Relaxed structures from a DFT study of the reaction O-H* + O-HfI3* → (O)2HfI2* + HI (later ligand exchange; following O-H* + HfI4 → O-HfI3* + HI; the grafted Hf is bonded to two O and one OH of the surface) on hydroxylated monoclinic HfO2(-111), with 2.3 terminal OH and 2.3 bridging OH per nm²

They can include metastable forms and reference structures, such as a clean host or a free molecule. Learned potentials proposed many of the starting structures, and made any amorphous part.

A slab (H10Hf37I2O78), relaxed in r2SCAN+rVV10 with the first 45 atoms held:
127
Lattice="11.8704 0 0 -4.9449 11.0328 0 0 0 27.5" pbc="T T F"
H 5.751 0.775 6.004
H 0.148 4.439 6
H 6.411 8.122 6.001
O 6.536 0.742 6.556
O 0.933 4.409 6.553
O 7.196 8.091 6.554
H 7.313 2.317 6.789
H 1.708 5.995 6.787
H -3.897 9.674 6.787
O 7.827 3.063 7.194
O 2.221 6.74 7.193
O -3.384 10.418 7.194
O 10.59 0.437 7.717
O 4.985 4.115 7.717
O -0.62 7.793 7.717
O 4.18 0.523 7.891
O -1.425 4.201 7.891
O 4.84 7.878 7.891
O 1.743 1.992 8.309
Hf 9.5 2.307 8.263
O 8.008 5.67 8.308
Hf 3.895 5.984 8.263
O 2.403 9.348 8.307
Hf -1.71 9.662 8.263
Hf 6.26 0.164 8.485
O 8.253 0.694 8.528
Hf 3.756 2.563 8.468
Hf 0.655 3.841 8.484
O 2.648 4.372 8.528
Hf -1.849 6.241 8.467
Hf 6.92 7.519 8.484
O -2.957 8.05 8.527
Hf 4.416 9.918 8.467
Hf 0.508 0.409 8.787
Hf 6.774 4.087 8.787
Hf 1.168 7.764 8.787
O 5.817 2.115 9.188
O 0.213 5.793 9.187
O 6.478 9.47 9.187
O -0.555 2.245 9.378
O 5.71 5.923 9.378
O 0.105 9.6 9.378
O 8.502 3.201 9.728
O 2.897 6.879 9.728
O -2.708 10.556 9.728
O 3.694 2.756 10.437
O -1.9 6.457 10.434
O 4.36 10.126 10.434
O 6.61 0.149 10.784
O 1.009 3.83 10.789
O 7.28 7.516 10.796
O 0.195 0.293 10.932
O 6.471 3.974 10.946
O 0.863 7.652 10.931
Hf 5.479 1.988 11.316
Hf -0.114 5.65 11.296
Hf 6.152 9.34 11.301
Hf -0.277 2.281 11.527
Hf 6.005 5.958 11.546
Hf 0.401 9.625 11.526
O 4.234 0.401 11.641
O -1.391 4.09 11.595
O 4.887 7.77 11.604
O 9.614 1.677 11.676
O 4.029 5.359 11.678
Hf 2.912 7.172 11.745
O -1.577 9.04 11.688
Hf -2.689 10.85 11.746
Hf 8.506 3.487 11.761
Hf 8.35 0.116 11.989
Hf 2.77 3.799 11.994
Hf -2.844 7.473 11.993
O 1.746 1.782 12.329
O 8.052 5.47 12.346
O 2.425 9.15 12.338
O 7.217 1.937 12.525
O 1.636 5.637 12.504
O -3.953 9.332 12.517
O -1.051 6.678 12.848
O 4.536 2.985 12.876
O 5.183 10.35 12.851
O -0.304 2.559 13.558
O 6.023 6.248 13.559
O 0.385 9.82 13.59
O 8.801 3.522 13.931
O 3.199 7.223 13.903
O -2.358 10.955 13.999
O 2.403 3.658 14.059
O -3.172 7.333 14.087
O 3.028 10.988 14.094
Hf 1.388 1.684 14.455
Hf 7.742 5.352 14.502
Hf 2.173 8.998 14.504
O -0.018 5.048 14.734
O 6.273 8.741 14.725
Hf 7.566 1.909 14.821
Hf 1.979 5.604 14.799
Hf -1.11 6.853 14.815
Hf -3.622 9.279 14.824
Hf 5.141 10.561 14.815
O 5.437 1.383 14.87
Hf 4.481 3.265 14.89
O 6.496 3.759 14.924
O 0.225 0.071 14.956
Hf 5.023 7.152 15.029
O 0.908 7.426 15.026
Hf -0.553 10.691 15.034
Hf -1.269 3.445 15.07
O 9.647 1.533 15.311
O 4.081 5.278 15.264
O -1.548 8.882 15.429
O -2.343 5.327 15.581
O 3.941 9 15.573
O 2.936 1.93 15.848
O 0.38 2.639 16.077
O 6.682 6.371 16.087
O 1.136 10.013 16.115
H 7.188 7.099 16.526
H 1.666 10.731 16.531
O 7.405 1.453 16.747
O 1.854 4.938 16.706
O 7.943 8.721 16.74
H 6.665 1.771 17.283
Hf 1.927 3.145 17.269
H -3.183 8.696 17.346
I 4.734 3.354 18.092
I 0.785 2.609 19.691

A slab (H10Hf37I2O78), relaxed in r2SCAN+rVV10 with the first 45 atoms held:
127
Lattice="11.8704 0 0 -4.9449 11.0328 0 0 0 27.5" pbc="T T F"
H 5.751 0.775 6.004
H 0.148 4.439 6
H 6.411 8.122 6.001
O 6.536 0.742 6.556
O 0.933 4.409 6.553
O 7.196 8.091 6.554
H 7.313 2.317 6.789
H 1.708 5.995 6.787
H -3.897 9.674 6.787
O 7.827 3.063 7.194
O 2.221 6.74 7.193
O -3.384 10.418 7.194
O 10.59 0.437 7.717
O 4.985 4.115 7.717
O -0.62 7.793 7.717
O 4.18 0.523 7.891
O -1.425 4.201 7.891
O 4.84 7.878 7.891
O 1.743 1.992 8.309
Hf 9.5 2.307 8.263
O 8.008 5.67 8.308
Hf 3.895 5.984 8.263
O 2.403 9.348 8.307
Hf -1.71 9.662 8.263
Hf 6.26 0.164 8.485
O 8.253 0.694 8.528
Hf 3.756 2.563 8.468
Hf 0.655 3.841 8.484
O 2.648 4.372 8.528
Hf -1.849 6.241 8.467
Hf 6.92 7.519 8.484
O -2.957 8.05 8.527
Hf 4.416 9.918 8.467
Hf 0.508 0.409 8.787
Hf 6.774 4.087 8.787
Hf 1.168 7.764 8.787
O 5.817 2.116 9.188
O 0.213 5.793 9.187
O 6.478 9.47 9.187
O -0.556 2.245 9.378
O 5.71 5.923 9.378
O 0.104 9.6 9.378
O 8.502 3.201 9.728
O 2.897 6.879 9.728
O -2.708 10.556 9.728
O 3.694 2.759 10.438
O -1.901 6.454 10.434
O 4.359 10.12 10.433
O 6.608 0.151 10.783
O 1.009 3.83 10.79
O 7.28 7.513 10.795
O 0.196 0.293 10.93
O 6.472 3.973 10.946
O 0.862 7.652 10.931
Hf 5.475 1.99 11.319
Hf -0.112 5.65 11.296
Hf 6.154 9.338 11.3
Hf -0.277 2.28 11.526
Hf 6.004 5.957 11.547
Hf 0.399 9.626 11.528
O 4.231 0.403 11.637
O -1.39 4.09 11.599
O 4.887 7.771 11.608
O 9.613 1.677 11.667
O 4.029 5.361 11.68
Hf 2.911 7.175 11.747
O -1.578 9.039 11.686
Hf -2.691 10.85 11.746
Hf 8.507 3.486 11.761
Hf 8.351 0.114 11.98
Hf 2.773 3.798 11.999
Hf -2.844 7.472 11.992
O 1.744 1.785 12.329
O 8.052 5.466 12.35
O 2.421 9.152 12.338
O 7.217 1.935 12.529
O 1.637 5.638 12.504
O -3.954 9.329 12.516
O -1.051 6.68 12.847
O 5.191 10.357 12.845
O 4.537 2.984 12.883
O -0.319 2.539 13.558
O 6.022 6.246 13.56
O 0.381 9.833 13.589
O 8.8 3.507 13.93
O 3.196 7.23 13.907
O -2.366 10.951 13.993
O 2.399 3.657 14.063
O -3.175 7.332 14.086
O 3.045 10.994 14.077
Hf 1.388 1.681 14.454
Hf 7.74 5.35 14.503
Hf 2.162 9.008 14.511
O -0.02 5.049 14.726
O 6.265 8.747 14.719
Hf 7.552 1.903 14.81
Hf 1.979 5.606 14.796
Hf -1.112 6.854 14.813
Hf -3.625 9.28 14.818
Hf 5.14 10.563 14.808
O 5.454 1.383 14.862
Hf 4.482 3.263 14.909
O 6.503 3.758 14.944
O 0.219 0.072 14.962
Hf 5.02 7.154 15.026
O 0.903 7.427 15.02
Hf -0.556 10.697 15.043
Hf -1.264 3.447 15.067
O 4.081 5.28 15.258
O 9.629 1.55 15.381
O -1.555 8.884 15.423
O -2.345 5.323 15.58
O 3.939 9.013 15.575
O 2.94 1.915 15.836
O 0.387 2.643 16.069
O 6.681 6.376 16.084
O 1.117 10.009 16.107
H 7.187 7.107 16.52
H 1.619 10.774 16.513
O 7.32 1.236 16.702
O 1.847 4.944 16.7
O 7.937 8.719 16.735
H 8.082 1.216 17.286
Hf 1.938 3.154 17.27
H -3.185 8.691 17.337
I 4.718 3.329 18.064
I 0.727 2.647 19.67

A slab (H10Hf37I2O78), relaxed in r2SCAN+rVV10 with the first 45 atoms held:
127
Lattice="11.8704 0 0 -4.9449 11.0328 0 0 0 27.5" pbc="T T F"
H 5.751 0.775 6.004
H 0.148 4.439 6
H 6.411 8.122 6.001
O 6.536 0.742 6.556
O 0.933 4.409 6.553
O 7.196 8.091 6.554
H 7.313 2.317 6.789
H 1.708 5.995 6.787
H -3.897 9.674 6.787
O 7.827 3.063 7.194
O 2.221 6.74 7.193
O -3.384 10.418 7.194
O 10.59 0.437 7.717
O 4.985 4.115 7.717
O -0.62 7.793 7.717
O 4.18 0.523 7.891
O -1.425 4.201 7.891
O 4.84 7.878 7.891
O 1.743 1.992 8.309
Hf 9.5 2.307 8.263
O 8.008 5.67 8.308
Hf 3.895 5.984 8.263
O 2.403 9.348 8.307
Hf -1.71 9.662 8.263
Hf 6.26 0.164 8.485
O 8.253 0.694 8.528
Hf 3.756 2.563 8.468
Hf 0.655 3.841 8.484
O 2.648 4.372 8.528
Hf -1.849 6.241 8.467
Hf 6.92 7.519 8.484
O -2.957 8.05 8.527
Hf 4.416 9.918 8.467
Hf 0.508 0.409 8.787
Hf 6.774 4.087 8.787
Hf 1.168 7.764 8.787
O 5.817 2.116 9.188
O 0.213 5.793 9.187
O 6.478 9.47 9.187
O -0.556 2.245 9.378
O 5.71 5.923 9.378
O 0.104 9.6 9.378
O 8.502 3.201 9.728
O 2.897 6.879 9.728
O -2.708 10.556 9.728
O 3.687 2.732 10.426
O -1.906 6.455 10.436
O 4.363 10.118 10.435
O 6.61 0.141 10.786
O 0.993 3.823 10.775
O 7.285 7.518 10.807
O 0.197 0.292 10.928
O 6.471 3.971 10.939
O 0.86 7.663 10.933
Hf 5.487 1.972 11.293
Hf -0.119 5.654 11.292
Hf 6.158 9.341 11.305
Hf -0.284 2.272 11.53
Hf 6.006 5.958 11.542
O 4.237 0.4 11.646
O -1.39 4.084 11.617
O 4.894 7.771 11.621
Hf 0.399 9.625 11.58
O 9.61 1.675 11.671
O 4.027 5.366 11.651
Hf 2.906 7.177 11.746
O -1.574 9.036 11.703
Hf -2.678 10.849 11.746
Hf 8.502 3.482 11.759
Hf 2.755 3.825 11.937
Hf 8.349 0.11 11.988
Hf -2.844 7.471 12.007
O 1.744 1.776 12.331
O 8.048 5.458 12.348
O 2.436 9.147 12.348
O 7.207 1.932 12.527
O 1.623 5.655 12.473
O -3.936 9.345 12.529
O 4.545 3.01 12.817
O 5.196 10.365 12.841
O -1.055 6.658 12.856
O -0.305 2.525 13.575
O 5.999 6.198 13.56
O 0.389 9.817 13.641
O 8.783 3.487 13.931
O 3.198 7.188 13.915
O 2.39 3.704 13.962
O -3.199 7.312 14.085
O -2.322 11.008 14.072
O 3.053 10.992 14.085
Hf 1.424 1.704 14.443
Hf 7.735 5.347 14.504
Hf 2.158 8.985 14.51
O 6.276 8.737 14.686
Hf 7.531 1.883 14.831
Hf 4.493 3.291 14.771
O -0.002 5.007 14.786
Hf 1.986 5.57 14.839
Hf -1.108 6.831 14.819
Hf -3.608 9.284 14.836
Hf 5.155 10.555 14.802
O 0.234 0.083 14.934
O 5.421 1.387 14.881
O 6.502 3.749 14.986
Hf 5.026 7.152 15.022
O 0.917 7.387 15.048
Hf -1.302 3.428 15.06
Hf -0.555 10.67 15.204
O 4.099 5.256 15.327
O 9.615 1.541 15.4
O -1.543 8.816 15.351
O -2.351 5.298 15.572
O 3.96 8.998 15.561
O 2.992 2.227 15.809
O 0.328 2.577 16.118
O 6.683 6.373 16.081
O 1.2 9.974 16.124
H 7.197 7.113 16.507
H 1.669 10.724 16.576
O 7.294 1.303 16.747
O 1.934 4.812 16.732
O 7.904 8.661 16.714
H 8.065 1.296 17.322
Hf 1.803 3.022 17.302
H -3.299 8.804 17.393
I 3.212 0.139 18.003
I 0.75 3.11 19.842
